Relaxed structures from a DFT study of these cases:
- RuO4 adsorbed on a full inhibitor layer of pivalic acid (bound by tBuCOOH + NH2* → C5H9O2* + NH3; 3.4 per nm²), less one molecule per cell, on amorphous Si3N4 with 4.3 NH2 and 4.3 NH per nm²
- the reaction [C5H8O2]H* + RuO4 → [C5H8O2]ORuO2(OH)* at a full inhibitor layer of pivalic acid (bound by tBuCOOH + NH2* → C5H9O2* + NH3; 3.4 per nm²), less one molecule per cell, on amorphous Si3N4 with 4.3 NH2 and 4.3 NH per nm²
- the reaction RuO4 → RuO4* (in which the surface's Si-N bond parts) at a full inhibitor layer of pivalic acid (bound by tBuCOOH + NH2* → C5H9O2* + NH3; 3.4 per nm²) on amorphous Si3N4 with 4.3 NH2 and 4.3 NH per nm²
- the reaction RuO4 → RuO4* (in which the surface's Si-N bond parts) at a full inhibitor layer of pivalic acid (bound by tBuCOOH + NH2* → C5H9O2* + NH3; 3.4 per nm²), less one molecule per cell, on amorphous Si3N4 with 4.3 NH2 and 4.3 NH per nm²
- the reaction [C5H8O2]H* + RuO4 → [C5H8O2]ORuO2(OH)* at a full inhibitor layer of pivalic acid (bound by tBuCOOH + NH2* → C5H9O2* + NH3; 3.4 per nm²) on amorphous Si3N4 with 4.3 NH2 and 4.3 NH per nm²
- RuO4 adsorbed on a full inhibitor layer of pivalic acid (bound by tBuCOOH + NH2* → C5H9O2* + NH3; 3.4 per nm²) on amorphous Si3N4 with 4.3 NH2 and 4.3 NH per nm²

They can include metastable forms and reference structures, such as a clean host or a free molecule. Learned potentials proposed many of the starting structures, and made any amorphous part.

A slab (C20H56N42O12RuSi31), relaxed in r2SCAN+rVV10 with the first 39 atoms held:
162
Lattice="10.7284 0 0 0.5929 10.8538 0 0 0 27.5" pbc="T T F"
H 2.188 4.547 6
H 5.754 2.33 6.18
H 10.494 4.261 6.169
H 3.997 7.335 6.398
H 6.981 8.052 6.417
H 3.483 2.948 6.589
H 6.258 10.457 6.727
H 5.228 4.859 6.786
Si 1.007 4.577 6.898
H 1.956 8.568 7.009
H 10.335 1.802 7.178
N 3.734 6.919 7.282
Si 5.192 1.868 7.478
N 3.711 2.662 7.536
N 8.811 6.255 7.483
H 2.967 10.382 7.474
N 5.474 0.144 7.553
H 8.732 0.884 7.605
H 11.187 8.916 7.608
N 0.959 6.191 7.706
Si 7.428 7.49 7.714
N 8.138 0.096 7.828
Si 4.791 5.75 7.882
Si 2.231 7.385 7.867
N 10.335 8.554 8.019
N 1.193 3.546 8.275
Si 10.277 6.88 8.401
N 3.258 10.443 8.433
Si 10.619 2.415 8.501
N 6.178 6.616 8.522
Si 6.697 0.455 8.707
N 6.376 2.136 8.839
Si 2.889 3.427 8.774
Si 9.291 9.658 8.783
Si 8.696 4.95 8.914
N 7.897 8.588 8.904
N 9.094 3.269 8.985
N 3.942 4.813 9.137
N 2.371 7.853 9.543
N 0.557 1.144 9.546
Si 2.276 0.803 9.61
Si 3.485 9.261 9.636
Si 7.49 3.032 9.835
N 9.786 5.977 9.789
N 7.275 4.743 9.893
N 3.086 2.277 10.006
N 4.988 8.644 10.014
Si 6.645 8.923 10.043
Si 6.422 6.201 10.218
N 7.117 10.534 10.34
N 9.661 10.544 10.287
Si 3.932 5.082 10.834
N 3.432 10.57 10.8
Si 10.542 0.269 10.874
Si 1.979 7.063 11.111
N 7.013 7.595 11.12
N 5.006 6.283 11.231
N 2.312 5.331 11.321
Si 10.022 5.755 11.449
N 7.757 2.461 11.459
Si 8.456 10.329 11.486
Si 3.666 2.453 11.632
Si 4.726 7.942 11.622
N 0.975 9.684 11.59
N 4.657 3.798 11.657
N 10.504 4.098 11.747
N 0.396 7.038 11.757
N 3.055 8.005 12.117
N 4.756 1.26 12.183
N 10.499 1.362 12.238
Si 4.389 10.706 12.25
Si 9.422 2.761 12.257
Si 1.408 4.217 12.32
N 8.991 8.84 12.273
Si 10.659 8.57 12.405
Si 6.461 1.693 12.508
N 8.726 6.038 12.539
Si 7.942 7.53 12.536
N 2.214 2.703 12.582
H 4.971 4.096 12.576
N 5.291 9.285 12.594
Si 2.158 9.36 12.812
N 7.431 0.357 12.876
Si 1.278 1.369 13.192
H 8.531 5.291 13.203
N 2.949 10.828 13.296
H 5.475 9.146 13.577
H 7.977 10.68 13.737
O 6.286 2.676 13.877
N 9.046 3.248 13.858
O 1.089 4.762 13.898
N 0.892 8.783 13.853
O 7.092 7.63 13.992
H 8.446 2.643 14.397
H 9.888 3.419 14.395
O 2.792 6.069 14.54
H 1.074 8.006 14.47
O 0.704 1.565 14.749
C 1.722 5.553 14.763
C 5.872 2.072 15.027
H 5.239 4.769 15.024
O 5.626 0.889 15.062
H 4.769 7.481 15.065
C 7.432 8.375 15.09
O 8.455 9.014 15.137
H 9.725 5.382 15.16
H 10.122 7.09 15.288
H 4.709 9.241 15.385
H 3.877 3.762 15.537
H 7.586 4.172 15.683
C 1.533 1.491 15.821
O 2.679 1.856 15.759
C 4.844 4.161 15.84
C 10.214 6.123 15.788
C 4.993 8.264 15.789
H 1.759 9.773 16.011
H 9.738 0.279 16.11
C 0.935 5.722 16.067
C 5.8 3.021 16.211
H 0.414 3.633 16.223
H 6.72 6.101 16.217
C 6.451 8.26 16.25
C 7.207 3.559 16.5
H 1.574 7.768 16.498
H 7.901 2.734 16.674
H 4.697 4.813 16.704
H 9.663 6.169 16.729
H 4.36 8.096 16.663
C 0.932 4.388 16.814
H 6.434 10.353 16.795
H 2.741 6.527 16.917
C 1.672 6.763 16.918
C 6.776 6.921 16.925
H 10.401 8.487 16.914
C 0.913 0.819 17.037
C 10.116 0.804 16.989
H 9.728 1.825 16.98
H 1.941 4.036 17.027
C 2.061 10.241 16.952
H 3.15 10.25 17.005
H 4.376 1.753 17.241
C 6.682 9.394 17.244
C 5.312 2.264 17.444
H 7.181 4.162 17.41
H 7.77 6.948 17.374
H 7.717 9.415 17.58
H 6.051 6.739 17.723
H 6.053 1.529 17.764
H 0.397 4.51 17.757
O 9.937 8.588 17.759
H 1.675 9.668 17.798
H 9.729 0.305 17.879
H 6.035 9.236 18.111
C 1.407 1.446 18.341
H 2.489 1.569 18.337
H 5.166 2.974 18.261
O 1.298 6.717 18.286
H 0.946 2.417 18.521
H 1.137 0.79 19.17
Ru 10.617 7.574 19.178
O 9.462 6.397 19.503
O 0.59 8.667 20.24

A slab (C15H49N43O10RuSi31), relaxed in r2SCAN+rVV10 with the first 39 atoms held:
149
Lattice="10.7284 0 0 0.5929 10.8538 0 0 0 25" pbc="T T F"
H 2.188 4.547 6
H 5.754 2.33 6.18
H 10.494 4.261 6.169
H 3.997 7.335 6.398
H 6.981 8.052 6.418
H 3.483 2.948 6.589
H 6.258 10.457 6.727
H 5.228 4.859 6.786
Si 1.007 4.577 6.898
H 1.956 8.568 7.009
H 10.335 1.802 7.179
N 3.734 6.919 7.282
Si 5.192 1.868 7.478
N 3.711 2.662 7.536
N 8.811 6.255 7.483
H 2.967 10.382 7.474
N 5.474 0.144 7.553
H 8.732 0.884 7.606
H 11.187 8.916 7.608
N 0.959 6.191 7.706
Si 7.428 7.49 7.714
N 8.138 0.096 7.828
Si 4.791 5.75 7.882
Si 2.231 7.385 7.867
N 10.335 8.554 8.019
N 1.193 3.546 8.275
Si 10.277 6.88 8.401
N 3.258 10.443 8.433
Si 10.619 2.415 8.501
N 6.178 6.616 8.522
Si 6.697 0.455 8.707
N 6.376 2.136 8.839
Si 2.889 3.427 8.774
Si 9.291 9.658 8.783
Si 8.696 4.95 8.914
N 7.897 8.588 8.904
N 9.094 3.269 8.985
N 3.942 4.813 9.137
N 2.371 7.853 9.543
Si 2.271 0.798 9.614
N 0.55 1.143 9.556
Si 3.483 9.259 9.633
Si 7.497 3.028 9.843
N 9.802 5.96 9.786
N 7.267 4.739 9.879
N 3.087 2.266 9.997
N 4.981 8.635 10.025
Si 6.642 8.917 10.038
Si 6.419 6.193 10.217
N 7.097 10.532 10.339
N 9.64 10.547 10.302
Si 3.918 5.094 10.827
N 3.444 10.562 10.802
Si 10.528 0.27 10.883
Si 1.956 7.075 11.113
N 7.035 7.584 11.085
N 5.004 6.286 11.236
N 2.295 5.346 11.304
Si 10.031 5.75 11.449
N 7.791 2.473 11.467
Si 8.422 10.357 11.499
Si 3.665 2.45 11.622
N 4.645 3.798 11.615
Si 4.7 7.936 11.638
N 0.97 9.676 11.568
N 10.516 4.117 11.831
N 11.099 7.062 11.757
N 3.032 7.994 12.146
N 4.751 1.267 12.219
N 10.497 1.355 12.261
Si 9.428 2.762 12.298
Si 1.437 4.234 12.35
N 8.95 8.873 12.326
Si 4.398 10.702 12.261
Si 10.629 8.592 12.416
H 4.971 4.102 12.527
N 8.688 6 12.475
Si 7.944 7.51 12.495
Si 6.45 1.779 12.566
N 2.213 2.7 12.562
N 5.286 9.264 12.613
Si 2.134 9.369 12.817
N 7.406 0.403 12.887
Si 1.289 1.373 13.187
H 8.637 5.376 13.272
N 2.949 10.824 13.286
H 5.517 9.128 13.59
H 7.943 10.71 13.735
N 0.845 8.862 13.846
N 6.206 2.768 13.941
N 9.052 3.171 13.938
O 1.264 4.839 13.932
O 7.042 7.522 13.928
H 6.89 3.464 14.202
H 5.271 2.985 14.259
H 9.858 3.573 14.405
O 3.441 5.064 14.414
H 8.717 2.406 14.517
H 0.892 8.209 14.609
O 0.812 1.567 14.781
C 2.287 5.041 14.782
O 5.17 0.224 15.139
C 7.723 7.393 15.09
O 8.932 7.471 15.128
H 4.914 7.43 15.348
H 6.003 5.273 15.35
O 2.851 1.977 15.618
C 1.751 1.5 15.758
H 2.263 9.713 15.938
O 7.691 0.987 16.018
H 10.438 5.014 15.969
H 0.694 7.111 15.988
H 2.47 7.368 16.009
H 7.59 5.003 16.124
C 1.848 5.281 16.23
C 6.636 5.532 16.201
C 5.494 7.767 16.21
H 5.612 8.851 16.155
H 10.755 10.849 16.218
C 6.848 7.057 16.28
Ru 6.041 0.963 16.39
H 0.56 3.518 16.388
C 1.642 6.792 16.424
C 0.524 4.592 16.561
O 5.464 2.492 16.798
C 2.596 10.208 16.85
H 3.681 10.311 16.815
C 1.323 0.728 16.999
H 3.221 3.773 17
H 3.87 5.408 16.977
C 10.54 0.543 17.08
H 10.022 1.503 17.126
H 6.133 5.187 17.106
H 4.921 7.545 17.113
C 2.973 4.82 17.158
H 1.589 7.005 17.495
H 0.288 4.757 17.615
H 8.548 6.895 17.618
C 7.593 7.417 17.563
H 7.788 8.49 17.62
H 2.328 9.584 17.705
O 6.441 10.833 17.751
H 10.883 10.836 17.985
C 1.863 1.423 18.249
H 2.937 1.598 18.168
H 2.665 4.964 18.197
H 1.372 2.383 18.416
H 6.987 7.136 18.426
H 1.679 0.791 19.12

A slab (C15H49N43O10RuSi31), relaxed in r2SCAN+rVV10 with the first 39 atoms held:
149
Lattice="10.7284 0 0 0.5929 10.8538 0 0 0 25" pbc="T T F"
H 2.188 4.547 6
H 5.754 2.33 6.18
H 10.494 4.261 6.169
H 3.997 7.335 6.398
H 6.981 8.052 6.418
H 3.483 2.948 6.589
H 6.258 10.457 6.727
H 5.228 4.859 6.786
Si 1.007 4.577 6.898
H 1.956 8.568 7.009
H 10.335 1.802 7.179
N 3.734 6.919 7.282
Si 5.192 1.868 7.478
N 3.711 2.662 7.536
N 8.811 6.255 7.483
H 2.967 10.382 7.474
N 5.474 0.144 7.553
H 8.732 0.884 7.606
H 11.187 8.916 7.608
N 0.959 6.191 7.706
Si 7.428 7.49 7.714
N 8.138 0.096 7.828
Si 4.791 5.75 7.882
Si 2.231 7.385 7.867
N 10.335 8.554 8.019
N 1.193 3.546 8.275
Si 10.277 6.88 8.401
N 3.258 10.443 8.433
Si 10.619 2.415 8.501
N 6.178 6.616 8.522
Si 6.697 0.455 8.707
N 6.376 2.136 8.839
Si 2.889 3.427 8.774
Si 9.291 9.658 8.783
Si 8.696 4.95 8.914
N 7.897 8.588 8.904
N 9.094 3.269 8.985
N 3.942 4.813 9.137
N 2.371 7.853 9.543
Si 2.268 0.798 9.614
N 0.547 1.139 9.553
Si 3.483 9.26 9.634
Si 7.5 3.026 9.842
N 9.803 5.958 9.783
N 7.269 4.737 9.881
N 3.076 2.267 10.002
N 4.981 8.639 10.027
Si 6.643 8.917 10.038
Si 6.42 6.192 10.216
N 7.098 10.531 10.341
N 9.639 10.543 10.306
Si 3.921 5.093 10.828
N 3.441 10.563 10.806
Si 10.527 0.27 10.883
Si 1.958 7.073 11.111
N 7.036 7.583 11.084
N 5.006 6.287 11.235
N 2.299 5.346 11.303
Si 10.034 5.748 11.444
N 7.802 2.46 11.462
Si 8.421 10.358 11.504
Si 3.668 2.451 11.623
N 4.647 3.794 11.601
Si 4.7 7.935 11.637
N 0.967 9.679 11.576
N 11.099 7.061 11.749
N 10.525 4.116 11.825
N 3.033 7.994 12.144
N 4.751 1.267 12.223
N 10.504 1.359 12.256
Si 9.436 2.764 12.289
N 8.949 8.871 12.332
Si 4.397 10.703 12.266
Si 1.443 4.237 12.352
Si 10.627 8.587 12.412
H 5.028 4.066 12.502
N 8.691 5.996 12.47
Si 7.945 7.504 12.494
Si 6.454 1.784 12.565
N 2.222 2.704 12.583
N 5.285 9.263 12.615
Si 2.133 9.363 12.821
N 7.403 0.402 12.9
Si 1.292 1.373 13.191
H 8.643 5.373 13.269
N 2.944 10.822 13.293
H 5.501 9.118 13.594
H 7.872 10.686 13.726
N 0.847 8.833 13.845
N 6.217 2.855 13.86
N 9.06 3.191 13.926
O 1.263 4.857 13.927
O 7.041 7.511 13.926
H 6.934 3.494 14.167
H 5.332 2.952 14.333
H 9.868 3.589 14.393
O 3.437 5.108 14.405
H 8.721 2.429 14.504
H 0.912 8.136 14.569
O 0.751 1.585 14.763
C 2.284 5.085 14.773
O 5.043 0.248 15.076
C 7.713 7.364 15.09
O 8.924 7.41 15.136
H 4.889 7.219 15.302
H 6.118 5.166 15.458
O 2.713 1.73 15.835
C 1.535 1.451 15.851
H 10.431 5.164 15.935
H 2.551 7.4 16.007
H 5.483 8.749 15.974
H 9.632 0.501 16.091
H 0.771 7.218 16.092
C 5.434 7.67 16.133
H 1.416 9.773 16.082
C 1.85 5.329 16.223
H 0.492 3.627 16.333
H 7.685 5.041 16.304
C 6.702 5.52 16.309
C 6.826 7.056 16.281
C 0.492 4.699 16.528
C 1.728 6.844 16.46
Ru 5.457 0.782 16.627
O 5.386 2.462 16.745
O 7.046 0.286 16.919
H 9.72 2.059 16.934
C 10.028 1.011 16.969
H 3.095 3.705 16.977
H 3.884 5.279 16.958
H 4.864 7.5 17.048
C 1.764 10.217 17.015
C 0.817 0.863 17.058
C 2.94 4.77 17.14
H 2.84 10.065 17.11
H 6.181 5.215 17.219
H 1.749 7.035 17.536
H 7.648 8.635 17.535
H 10.981 4.849 17.584
C 7.517 7.55 17.552
H 8.502 7.096 17.66
O 4.465 0.067 17.791
H 1.263 9.713 17.845
H 9.572 0.562 17.853
H 2.65 4.93 18.182
C 1.355 1.487 18.345
H 2.44 1.407 18.396
H 1.081 2.54 18.422
H 6.91 7.289 18.421
H 0.928 0.962 19.202

A slab (C15H49N43O10RuSi31), relaxed in r2SCAN+rVV10 with the first 39 atoms held:
149
Lattice="10.7284 0 0 0.5929 10.8538 0 0 0 25" pbc="T T F"
H 2.188 4.547 6
H 5.754 2.33 6.18
H 10.494 4.261 6.169
H 3.997 7.335 6.398
H 6.981 8.052 6.418
H 3.483 2.948 6.589
H 6.258 10.457 6.727
H 5.228 4.859 6.786
Si 1.007 4.577 6.898
H 1.956 8.568 7.009
H 10.335 1.802 7.179
N 3.734 6.919 7.282
Si 5.192 1.868 7.478
N 3.711 2.662 7.536
N 8.811 6.255 7.483
H 2.967 10.382 7.474
N 5.474 0.144 7.553
H 8.732 0.884 7.606
H 11.187 8.916 7.608
N 0.959 6.191 7.706
Si 7.428 7.49 7.714
N 8.138 0.096 7.828
Si 4.791 5.75 7.882
Si 2.231 7.385 7.867
N 10.335 8.554 8.019
N 1.193 3.546 8.275
Si 10.277 6.88 8.401
N 3.258 10.443 8.433
Si 10.619 2.415 8.501
N 6.178 6.616 8.522
Si 6.697 0.455 8.707
N 6.376 2.136 8.839
Si 2.889 3.427 8.774
Si 9.291 9.658 8.783
Si 8.696 4.95 8.914
N 7.897 8.588 8.904
N 9.094 3.269 8.985
N 3.942 4.813 9.137
N 2.371 7.853 9.543
Si 2.269 0.798 9.614
N 0.547 1.139 9.552
Si 3.483 9.26 9.634
Si 7.5 3.026 9.842
N 9.803 5.959 9.783
N 7.269 4.737 9.881
N 3.077 2.267 10.002
N 4.982 8.639 10.027
Si 6.643 8.917 10.038
Si 6.42 6.192 10.216
N 7.098 10.532 10.341
N 9.64 10.543 10.306
Si 3.921 5.093 10.828
N 3.441 10.563 10.806
Si 10.527 0.269 10.882
Si 1.958 7.073 11.111
N 7.037 7.583 11.085
N 5.006 6.287 11.235
N 2.299 5.346 11.303
Si 10.034 5.748 11.444
N 7.802 2.46 11.462
Si 8.421 10.358 11.504
Si 3.668 2.451 11.623
N 4.647 3.794 11.601
Si 4.701 7.935 11.637
N 0.967 9.679 11.576
N 11.099 7.061 11.749
N 10.524 4.116 11.824
N 3.033 7.994 12.144
N 4.751 1.267 12.223
N 10.504 1.359 12.255
Si 9.436 2.764 12.288
N 8.949 8.871 12.332
Si 4.397 10.703 12.265
Si 1.442 4.237 12.351
Si 10.628 8.588 12.412
H 5.028 4.066 12.502
N 8.691 5.997 12.471
Si 7.945 7.505 12.494
Si 6.454 1.784 12.564
N 2.222 2.704 12.584
N 5.285 9.263 12.615
Si 2.133 9.363 12.82
N 7.403 0.402 12.9
Si 1.292 1.373 13.191
H 8.643 5.374 13.27
N 2.944 10.822 13.293
H 5.502 9.119 13.594
H 7.87 10.685 13.725
N 0.847 8.834 13.845
N 6.218 2.857 13.858
N 9.062 3.188 13.926
O 1.261 4.857 13.927
O 7.04 7.512 13.927
H 6.94 3.488 14.17
H 5.335 2.951 14.336
H 9.868 3.59 14.392
O 3.435 5.101 14.412
H 8.73 2.422 14.504
H 0.913 8.136 14.568
O 0.75 1.583 14.763
C 2.28 5.081 14.776
O 5.048 0.247 15.078
C 7.711 7.366 15.091
O 8.921 7.414 15.14
H 4.887 7.217 15.3
H 6.122 5.165 15.457
O 2.712 1.728 15.834
C 1.534 1.448 15.85
H 10.425 5.17 15.926
H 2.551 7.394 16.008
H 5.476 8.749 15.973
H 9.636 0.486 16.086
H 0.77 7.218 16.087
C 5.43 7.67 16.131
H 1.421 9.764 16.092
C 1.842 5.326 16.224
H 0.476 3.63 16.329
H 7.685 5.046 16.311
C 6.701 5.522 16.311
C 6.823 7.058 16.282
C 0.48 4.702 16.523
C 1.725 6.842 16.459
Ru 5.456 0.789 16.628
O 5.385 2.469 16.741
O 7.044 0.293 16.929
H 9.712 2.043 16.932
C 10.027 0.997 16.966
H 3.079 3.699 16.985
H 3.873 5.27 16.968
H 4.858 7.498 17.046
C 1.772 10.215 17.021
C 0.817 0.859 17.057
C 2.926 4.765 17.147
H 2.85 10.07 17.109
H 6.176 5.217 17.218
H 1.742 7.035 17.535
H 7.642 8.637 17.536
H 10.963 4.855 17.578
C 7.51 7.553 17.553
H 8.494 7.097 17.665
O 4.46 0.077 17.791
H 9.573 0.543 17.848
H 1.281 9.714 17.858
H 2.633 4.927 18.187
C 1.349 1.491 18.343
H 2.434 1.41 18.399
H 1.076 2.545 18.411
H 6.901 7.293 18.421
H 0.918 0.972 19.201

A slab (C15H49N43O6Si31), relaxed in r2SCAN+rVV10 with the first 39 atoms held:
144
Lattice="10.7284 0 0 0.5929 10.8538 0 0 0 27.5" pbc="T T F"
H 2.188 4.547 6
H 5.754 2.33 6.18
H 10.494 4.261 6.169
H 3.997 7.335 6.398
H 6.981 8.052 6.417
H 3.483 2.948 6.589
H 6.258 10.457 6.727
H 5.228 4.859 6.786
Si 1.007 4.577 6.898
H 1.956 8.568 7.009
H 10.335 1.802 7.178
N 3.734 6.919 7.282
Si 5.192 1.868 7.478
N 3.711 2.662 7.536
N 8.811 6.255 7.483
H 2.967 10.382 7.474
N 5.474 0.144 7.553
H 8.732 0.884 7.605
H 11.187 8.916 7.608
N 0.959 6.191 7.706
Si 7.428 7.49 7.714
N 8.138 0.096 7.828
Si 4.791 5.75 7.882
Si 2.231 7.385 7.867
N 10.335 8.554 8.019
N 1.193 3.546 8.275
Si 10.277 6.88 8.401
N 3.258 10.443 8.433
Si 10.619 2.415 8.501
N 6.178 6.616 8.522
Si 6.697 0.455 8.707
N 6.376 2.136 8.839
Si 2.889 3.427 8.774
Si 9.291 9.658 8.783
Si 8.696 4.95 8.914
N 7.897 8.588 8.904
N 9.094 3.269 8.985
N 3.942 4.813 9.137
N 2.371 7.853 9.543
Si 2.27 0.799 9.613
N 0.55 1.147 9.559
Si 3.482 9.262 9.634
Si 7.497 3.028 9.846
N 9.803 5.957 9.787
N 7.27 4.739 9.884
N 3.09 2.262 9.995
N 4.976 8.636 10.023
Si 6.635 8.918 10.034
Si 6.416 6.191 10.213
N 7.094 10.533 10.336
N 9.639 10.559 10.299
Si 3.925 5.087 10.826
N 3.433 10.565 10.806
Si 10.528 0.273 10.885
Si 1.958 7.072 11.108
N 7.025 7.584 11.087
N 5.003 6.283 11.238
N 2.3 5.343 11.292
N 7.793 2.472 11.474
Si 10.034 5.75 11.451
Si 8.418 10.365 11.49
Si 3.673 2.443 11.618
N 4.653 3.788 11.605
Si 4.697 7.934 11.63
N 0.97 9.673 11.561
N 10.526 4.121 11.846
N 11.101 7.061 11.75
N 4.746 1.26 12.239
N 3.029 7.99 12.151
N 10.495 1.356 12.27
Si 9.43 2.766 12.297
Si 1.455 4.226 12.336
N 8.949 8.876 12.297
Si 4.384 10.701 12.26
Si 10.622 8.592 12.397
H 4.968 4.074 12.527
N 8.694 6.009 12.484
Si 7.948 7.515 12.483
Si 6.449 1.785 12.58
N 2.217 2.688 12.556
N 5.28 9.267 12.606
Si 2.124 9.365 12.821
N 7.396 0.397 12.891
Si 1.29 1.374 13.195
H 8.625 5.37 13.269
N 2.938 10.817 13.303
H 5.538 9.121 13.572
H 7.911 10.693 13.729
N 0.819 8.864 13.835
N 6.201 2.793 13.925
N 9.04 3.212 13.926
O 1.366 4.869 13.912
O 7.085 7.587 13.949
H 6.841 3.527 14.184
O 3.576 4.919 14.312
H 5.291 2.868 14.355
H 9.863 3.539 14.421
H 8.61 2.484 14.485
H 0.794 8.272 14.648
C 2.436 5.083 14.692
O 0.782 1.641 14.772
C 7.818 7.667 15.079
O 9.028 7.712 15.057
H 2.495 7.639 15.389
H 5.164 8.454 15.453
H 5.78 5.969 15.622
H 10.833 6.369 15.629
O 2.807 1.744 15.746
C 1.629 1.507 15.824
H 11.007 10.431 15.96
C 2.099 5.599 16.091
H 6.267 9.695 16.085
H 3.845 6.859 16.197
C 2.766 6.975 16.211
H 10.848 4.723 16.253
C 0.598 5.702 16.334
C 6.988 7.651 16.347
C 5.866 8.691 16.252
H 7.226 5.496 16.536
C 6.415 6.227 16.471
H 1.844 9.791 16.452
H 9.754 1.947 16.593
C 1.016 10.431 16.762
H 3.792 4.499 16.899
C 0.923 0.995 17.075
C 2.741 4.674 17.13
H 2.245 3.708 17.162
H 2.474 7.447 17.152
H 5.304 8.711 17.188
H 0.421 6.081 17.343
C 10.458 1.889 17.425
H 5.821 6.152 17.385
C 7.891 7.958 17.538
H 8.328 8.954 17.452
H 8.708 7.24 17.603
H 10.775 2.9 17.687
H 0.568 10.001 17.662
H 2.761 0.3 17.992
H 2.664 5.137 18.117
C 1.916 0.946 18.233
H 9.935 1.469 18.286
H 2.313 1.935 18.466
H 7.307 7.912 18.459
H 1.418 0.555 19.123

A slab (C15H49N43O6Si31), relaxed in r2SCAN+rVV10 with the first 39 atoms held:
144
Lattice="10.7284 0 0 0.5929 10.8538 0 0 0 27.5" pbc="T T F"
H 2.188 4.547 6
H 5.754 2.33 6.18
H 10.494 4.261 6.169
H 3.997 7.335 6.398
H 6.981 8.052 6.417
H 3.483 2.948 6.589
H 6.258 10.457 6.727
H 5.228 4.859 6.786
Si 1.007 4.577 6.898
H 1.956 8.568 7.009
H 10.335 1.802 7.178
N 3.734 6.919 7.282
Si 5.192 1.868 7.478
N 3.711 2.662 7.536
N 8.811 6.255 7.483
H 2.967 10.382 7.474
N 5.474 0.144 7.553
H 8.732 0.884 7.605
H 11.187 8.916 7.608
N 0.959 6.191 7.706
Si 7.428 7.49 7.714
N 8.138 0.096 7.828
Si 4.791 5.75 7.882
Si 2.231 7.385 7.867
N 10.335 8.554 8.019
N 1.193 3.546 8.275
Si 10.277 6.88 8.401
N 3.258 10.443 8.433
Si 10.619 2.415 8.501
N 6.178 6.616 8.522
Si 6.697 0.455 8.707
N 6.376 2.136 8.839
Si 2.889 3.427 8.774
Si 9.291 9.658 8.783
Si 8.696 4.95 8.914
N 7.897 8.588 8.904
N 9.094 3.269 8.985
N 3.942 4.813 9.137
N 2.371 7.853 9.543
Si 2.26 0.793 9.614
N 0.538 1.136 9.552
Si 3.485 9.261 9.633
Si 7.496 3.03 9.847
N 9.811 5.948 9.787
N 7.274 4.742 9.889
N 3.076 2.257 9.992
N 4.976 8.629 10.024
Si 6.634 8.919 10.036
Si 6.418 6.196 10.213
N 7.093 10.531 10.339
N 9.633 10.528 10.317
Si 3.935 5.089 10.825
N 3.417 10.559 10.81
Si 10.515 0.279 10.887
Si 1.965 7.074 11.1
N 7.043 7.585 11.084
N 5.012 6.287 11.244
N 2.307 5.349 11.282
N 7.8 2.477 11.471
Si 10.046 5.755 11.453
Si 8.407 10.358 11.513
Si 3.676 2.444 11.608
N 4.677 3.773 11.561
Si 4.696 7.939 11.642
N 0.952 9.697 11.604
N 11.104 7.072 11.734
N 10.548 4.141 11.89
N 3.024 7.995 12.147
N 4.74 1.26 12.237
N 10.495 1.376 12.251
Si 9.431 2.778 12.3
Si 4.378 10.702 12.263
Si 1.483 4.252 12.36
Si 10.624 8.586 12.404
N 8.942 8.87 12.373
H 5.001 4.052 12.483
N 8.729 6.027 12.508
Si 7.931 7.505 12.503
Si 6.445 1.788 12.572
N 2.229 2.704 12.562
N 5.264 9.271 12.607
Si 2.127 9.365 12.831
N 7.385 0.402 12.9
Si 1.287 1.389 13.178
H 8.557 5.317 13.213
N 2.926 10.83 13.31
H 5.673 9.237 13.538
H 7.796 10.683 13.716
N 6.192 2.817 13.9
N 9.015 3.23 13.917
O 1.509 4.944 13.936
N 0.84 8.792 13.861
O 3.752 5.01 14
O 7.11 7.455 13.969
H 6.812 3.573 14.137
H 5.285 2.875 14.337
H 9.832 3.526 14.439
H 8.537 2.524 14.467
C 2.684 5.202 14.539
H 0.954 8.026 14.509
O 0.715 1.667 14.726
C 7.176 8.217 15.071
O 6.782 9.363 15.081
H 8.918 6.004 15.3
H 2.698 7.894 15.308
H 4.264 7.108 15.477
C 1.498 1.691 15.824
O 2.661 2.01 15.791
H 7.292 5.507 15.782
H 0.537 6.448 15.842
H 9.718 8.443 15.794
C 3.262 7.178 15.904
C 2.612 5.784 15.951
C 8.158 6.103 16.076
H 1.023 10.123 16.129
H 9.498 1.151 16.202
C 7.777 7.561 16.308
H 4.503 4.863 16.487
C 1.187 5.854 16.485
H 0.747 4.855 16.558
C 9.026 8.399 16.639
H 3.104 3.888 16.928
C 3.48 4.907 16.866
H 3.336 7.574 16.92
H 8.744 9.422 16.893
C 10.016 1.609 17.045
H 9.895 2.695 16.978
H 8.564 5.684 17
C 1.475 10.53 17.037
C 0.764 1.211 17.07
H 2.522 10.222 17.071
H 5.894 7.045 17.278
H 1.185 6.302 17.482
C 6.769 7.674 17.458
H 9.547 7.952 17.489
H 6.439 8.705 17.583
H 3.497 5.345 17.867
H 0.959 10.111 17.905
H 9.535 1.276 17.968
H 2.513 1.514 18.318
C 1.452 1.766 18.315
H 1.363 2.854 18.363
H 7.241 7.339 18.385
H 0.987 1.346 19.209
